Relaxed structures from a DFT study of SiH4 adsorbed on amorphous SiO2 with 4.1 F per nm²

They can include metastable forms and reference structures, such as a clean host or a free molecule. Learned potentials proposed many of the starting structures, and made any amorphous part.

A slab (F6H10O54Si30), relaxed in r2SCAN+rVV10 with the first 34 atoms held:
100
Lattice="12.0481 0 0 -0.1842 12.0409 0 0 0 27" pbc="T T F"
H 6.495 8.504 5
H 1.397 2.37 5.221
H 5.891 4.253 5.189
H 11.44 11.547 5.236
O 0.269 11.591 5.618
O 0.771 2.226 5.933
O 8.161 3.645 6.092
H 10.633 4.226 6.212
Si 6.606 3.958 6.436
Si 6.571 8.685 6.449
Si 0.771 0.764 6.654
O 7.192 10.182 6.744
H 2.94 4.14 6.884
Si 9.444 3.98 7.027
O 5.941 2.668 7.147
O 7.549 7.546 7.092
O 5.076 8.57 7.086
O 2.237 0.405 7.21
O 6.488 5.182 7.481
O 9.145 0.083 7.704
O 11.695 0.874 7.784
O 9.067 5.368 7.81
O 3.884 10.753 7.875
O 9.703 2.679 7.951
Si 7.654 6.183 7.968
Si 7.948 10.878 8
Si 3.326 0.06 8.346
Si 10.2 1.178 8.301
Si 4.285 9.267 8.312
O 8.806 9.659 8.647
O 2.967 8.441 8.835
O 6.863 11.426 9.101
O 5.329 9.28 9.562
O 2.308 11.819 9.685
Si 3.01 4.295 8.328
O 3.003 5.89 8.47
O 4.471 1.164 8.659
Si 5.359 2.516 8.663
O 4.38 3.748 8.988
O 1.798 3.582 9.136
O 7.307 6.455 9.519
Si 2.845 7.024 9.577
O 6.532 2.626 9.791
O 10.345 1.099 9.902
Si 9.181 9.477 10.222
O 1.401 6.8 10.285
O 11.729 3.287 10.546
O 10.663 10.011 10.494
O 4.126 7.037 10.584
Si 1.299 3.311 10.656
O 9.003 7.962 10.738
Si 7.101 11.496 10.71
O 9.043 3.183 10.763
Si 10.457 2.368 10.912
Si 4.97 8.397 10.921
Si 7.609 2.444 10.986
Si 7.661 7.079 10.958
Si 1.998 0.287 11.132
O 7.957 0.871 11.053
O 8.148 10.35 11.099
O 1.947 1.918 11.204
O 0.314 11.807 11.339
O 6.404 7.949 11.522
O 1.714 4.577 11.615
Si 1.181 6.115 11.744
O 5.851 11.362 11.736
Si 11.417 10.597 11.795
O 4 9.264 11.877
O 7.985 5.921 12.03
O 0.241 9.345 12.328
O 2.737 11.613 12.258
O 10.732 1.826 12.397
O 11.715 6.094 12.351
O 7.104 2.803 12.489
O 1.93 7.18 12.729
H 4.549 5.219 12.865
O 10.374 11.243 12.872
Si 3.354 10.282 12.961
H 3.895 2.903 13.096
Si 1.139 8.474 13.358
Si 5.899 11.379 13.38
Si 10.283 0.698 13.452
Si 8.545 5.665 13.508
F 9.2 4.231 13.562
O 8.756 1.029 13.836
Si 7.398 1.905 13.826
Si 4.054 4.192 13.815
Si 11.302 6.486 13.89
O 9.705 6.707 13.926
O 2.271 9.494 13.882
F 7.111 10.498 13.854
O 4.537 10.753 13.942
O 6.206 0.829 13.954
H 2.744 4.615 14.365
O 0.063 7.807 14.384
F 7.378 5.745 14.541
F 11.161 0.851 14.744
F 11.685 5.293 14.837
H 5.021 4.024 14.92
F 7.366 2.848 15.071

A slab (F6H10O54Si30), relaxed in r2SCAN+rVV10 with the first 34 atoms held:
100
Lattice="12.0481 0 0 -0.1842 12.0409 0 0 0 27" pbc="T T F"
H 6.495 8.504 5
H 1.397 2.37 5.221
H 5.891 4.253 5.189
H 11.44 11.547 5.236
O 0.269 11.591 5.618
O 0.771 2.226 5.933
O 8.161 3.645 6.092
H 10.633 4.226 6.212
Si 6.606 3.958 6.436
Si 6.571 8.685 6.449
Si 0.771 0.764 6.654
O 7.192 10.182 6.744
H 2.94 4.14 6.884
Si 9.444 3.98 7.027
O 5.941 2.668 7.147
O 7.549 7.546 7.092
O 5.076 8.57 7.086
O 2.237 0.405 7.21
O 6.488 5.182 7.481
O 9.145 0.083 7.704
O 11.695 0.874 7.784
O 9.067 5.368 7.81
O 3.884 10.753 7.875
O 9.703 2.679 7.951
Si 7.654 6.183 7.968
Si 7.948 10.878 8
Si 3.326 0.06 8.346
Si 10.2 1.178 8.301
Si 4.285 9.267 8.312
O 8.806 9.659 8.647
O 2.967 8.441 8.835
O 6.863 11.426 9.101
O 5.329 9.28 9.562
O 2.308 11.819 9.685
Si 3.014 4.296 8.329
O 3.013 5.891 8.464
O 4.471 1.164 8.659
Si 5.36 2.515 8.661
O 4.383 3.747 8.988
O 1.805 3.586 9.144
O 7.309 6.455 9.519
Si 2.847 7.022 9.573
O 6.539 2.622 9.78
O 10.347 1.1 9.902
Si 9.181 9.481 10.223
O 1.4 6.789 10.274
O 10.66 10.023 10.502
O 11.739 3.281 10.55
O 4.126 7.036 10.585
Si 1.308 3.312 10.664
O 9.006 7.964 10.737
Si 7.101 11.498 10.709
O 9.047 3.186 10.756
Si 10.46 2.371 10.911
Si 4.971 8.396 10.921
Si 7.613 2.447 10.977
Si 7.664 7.081 10.957
Si 2.001 0.287 11.134
O 7.958 0.872 11.055
O 8.144 10.349 11.099
O 1.963 1.92 11.212
O 0.314 11.816 11.348
O 6.405 7.949 11.522
O 1.718 4.577 11.625
Si 1.182 6.114 11.739
O 5.848 11.363 11.731
Si 11.407 10.613 11.806
O 4.002 9.261 11.878
O 7.991 5.926 12.03
O 0.224 9.36 12.349
O 2.74 11.609 12.257
O 10.722 1.838 12.402
O 11.717 6.094 12.35
O 7.095 2.816 12.471
O 1.928 7.195 12.711
O 10.357 11.264 12.874
Si 3.357 10.279 12.962
H 4.601 5.114 13.082
Si 1.135 8.479 13.359
Si 5.895 11.389 13.375
Si 10.263 0.718 13.46
Si 8.544 5.678 13.511
F 9.179 4.236 13.583
O 8.738 1.064 13.848
Si 7.372 1.929 13.815
O 6.185 0.846 13.934
Si 11.308 6.481 13.891
O 9.713 6.709 13.928
O 2.272 9.495 13.883
F 7.118 10.527 13.856
O 4.541 10.751 13.942
O 0.075 7.797 14.389
Si 4.154 5.393 14.47
F 7.373 5.783 14.54
H 2.71 5.075 14.589
F 11.139 0.865 14.754
F 11.685 5.283 14.834
H 4.367 6.83 14.769
F 7.296 2.883 15.05
H 4.916 4.554 15.42

A slab (F6H10O54Si30), relaxed in r2SCAN+rVV10 with the first 34 atoms held:
100
Lattice="12.0481 0 0 -0.1842 12.0409 0 0 0 27" pbc="T T F"
H 6.495 8.504 5
H 1.397 2.37 5.221
H 5.891 4.253 5.189
H 11.44 11.547 5.236
O 0.269 11.591 5.618
O 0.771 2.226 5.933
O 8.161 3.645 6.092
H 10.633 4.226 6.212
Si 6.606 3.958 6.436
Si 6.571 8.685 6.449
Si 0.771 0.764 6.654
O 7.192 10.182 6.744
H 2.94 4.14 6.884
Si 9.444 3.98 7.027
O 5.941 2.668 7.147
O 7.549 7.546 7.092
O 5.076 8.57 7.086
O 2.237 0.405 7.21
O 6.488 5.182 7.481
O 9.145 0.083 7.704
O 11.695 0.874 7.784
O 9.067 5.368 7.81
O 3.884 10.753 7.875
O 9.703 2.679 7.951
Si 7.654 6.183 7.968
Si 7.948 10.878 8
Si 3.326 0.06 8.346
Si 10.2 1.178 8.301
Si 4.285 9.267 8.312
O 8.806 9.659 8.647
O 2.967 8.441 8.835
O 6.863 11.426 9.101
O 5.329 9.28 9.562
O 2.308 11.819 9.685
Si 3.014 4.299 8.328
O 3.019 5.895 8.463
O 4.471 1.163 8.659
Si 5.359 2.515 8.66
O 4.381 3.746 8.989
O 1.8 3.6 9.143
O 7.31 6.457 9.519
Si 2.85 7.023 9.575
O 6.538 2.622 9.78
O 10.348 1.101 9.902
Si 9.181 9.482 10.223
O 1.405 6.787 10.279
O 11.735 3.287 10.548
O 10.659 10.027 10.501
O 4.127 7.037 10.588
Si 1.304 3.316 10.661
O 9.008 7.965 10.737
Si 7.101 11.498 10.709
O 9.046 3.188 10.75
Si 10.458 2.374 10.91
Si 4.972 8.398 10.922
Si 7.613 2.447 10.975
Si 7.666 7.082 10.957
Si 1.999 0.29 11.132
O 7.959 0.872 11.054
O 8.143 10.349 11.099
O 1.959 1.923 11.198
O 0.314 11.819 11.349
O 6.407 7.95 11.522
O 1.715 4.575 11.632
Si 1.182 6.116 11.745
O 5.847 11.363 11.73
Si 11.406 10.616 11.806
O 4.001 9.264 11.878
O 7.993 5.926 12.029
O 11.714 6.097 12.349
O 0.223 9.362 12.346
O 2.74 11.616 12.257
O 10.719 1.842 12.401
O 7.101 2.818 12.469
O 1.924 7.193 12.722
O 10.356 11.267 12.874
Si 3.354 10.283 12.961
H 4.244 3.281 13.06
Si 1.131 8.482 13.36
Si 5.894 11.389 13.373
Si 10.262 0.722 13.46
Si 8.54 5.67 13.512
F 9.181 4.229 13.577
Si 7.37 1.931 13.814
O 6.185 0.846 13.931
O 8.738 1.068 13.851
Si 11.304 6.482 13.89
O 9.708 6.701 13.935
O 2.268 9.499 13.881
F 7.116 10.525 13.854
O 4.539 10.755 13.94
H 2.215 2.568 14.17
Si 3.417 3.428 14.283
H 3.001 4.844 14.423
O 0.064 7.803 14.387
F 7.364 5.764 14.534
F 11.14 0.87 14.753
F 11.696 5.286 14.83
F 7.285 2.886 15.048
H 4.209 3.022 15.467

A slab (F6H10O54Si30), relaxed in r2SCAN+rVV10 with the first 34 atoms held:
100
Lattice="12.0481 0 0 -0.1842 12.0409 0 0 0 27" pbc="T T F"
H 6.495 8.504 5
H 1.397 2.37 5.221
H 5.891 4.253 5.189
H 11.44 11.547 5.236
O 0.269 11.591 5.618
O 0.771 2.226 5.933
O 8.161 3.645 6.092
H 10.633 4.226 6.212
Si 6.606 3.958 6.436
Si 6.571 8.685 6.449
Si 0.771 0.764 6.654
O 7.192 10.182 6.744
H 2.94 4.14 6.884
Si 9.444 3.98 7.027
O 5.941 2.668 7.147
O 7.549 7.546 7.092
O 5.076 8.57 7.086
O 2.237 0.405 7.21
O 6.488 5.182 7.481
O 9.145 0.083 7.704
O 11.695 0.874 7.784
O 9.067 5.368 7.81
O 3.884 10.753 7.875
O 9.703 2.679 7.951
Si 7.654 6.183 7.968
Si 7.948 10.878 8
Si 3.326 0.06 8.346
Si 10.2 1.178 8.301
Si 4.285 9.267 8.312
O 8.806 9.659 8.647
O 2.967 8.441 8.835
O 6.863 11.426 9.101
O 5.329 9.28 9.562
O 2.308 11.819 9.685
Si 3.015 4.298 8.329
O 3.02 5.893 8.463
O 4.471 1.163 8.659
Si 5.36 2.514 8.66
O 4.383 3.746 8.988
O 1.805 3.594 9.147
O 7.309 6.457 9.519
Si 2.849 7.022 9.574
O 6.539 2.621 9.78
O 10.348 1.101 9.902
Si 9.181 9.482 10.223
O 1.402 6.786 10.272
O 10.659 10.026 10.499
O 11.738 3.283 10.551
O 4.125 7.037 10.589
Si 1.308 3.315 10.666
O 9.007 7.965 10.737
Si 7.101 11.497 10.709
O 9.046 3.186 10.755
Si 10.46 2.372 10.911
Si 4.97 8.398 10.923
Si 7.613 2.446 10.976
Si 7.664 7.083 10.956
Si 2 0.289 11.134
O 7.959 0.871 11.056
O 8.144 10.349 11.099
O 1.964 1.923 11.21
O 0.313 11.821 11.346
O 6.406 7.951 11.521
O 1.716 4.578 11.632
Si 1.179 6.116 11.738
O 5.848 11.362 11.731
Si 11.406 10.616 11.803
O 3.997 9.267 11.872
O 7.99 5.925 12.026
O 11.712 6.098 12.345
O 0.225 9.364 12.343
O 2.738 11.612 12.258
O 10.721 1.84 12.402
O 7.093 2.816 12.469
O 1.922 7.197 12.71
O 10.356 11.266 12.872
Si 3.354 10.281 12.961
Si 1.131 8.483 13.358
Si 5.894 11.386 13.374
Si 10.262 0.72 13.46
Si 8.545 5.667 13.505
F 9.186 4.227 13.569
O 8.738 1.067 13.849
Si 7.369 1.928 13.813
O 6.185 0.843 13.933
H 4.148 5.186 13.908
Si 11.305 6.483 13.886
O 9.708 6.7 13.931
O 2.267 9.498 13.882
F 7.116 10.523 13.855
O 4.539 10.751 13.94
H 4.74 7.49 14.346
O 0.062 7.805 14.382
F 7.371 5.757 14.532
F 11.138 0.865 14.753
F 11.697 5.287 14.826
Si 4.173 6.253 14.939
F 7.287 2.884 15.048
H 2.789 6.523 15.399
H 4.993 5.825 16.093
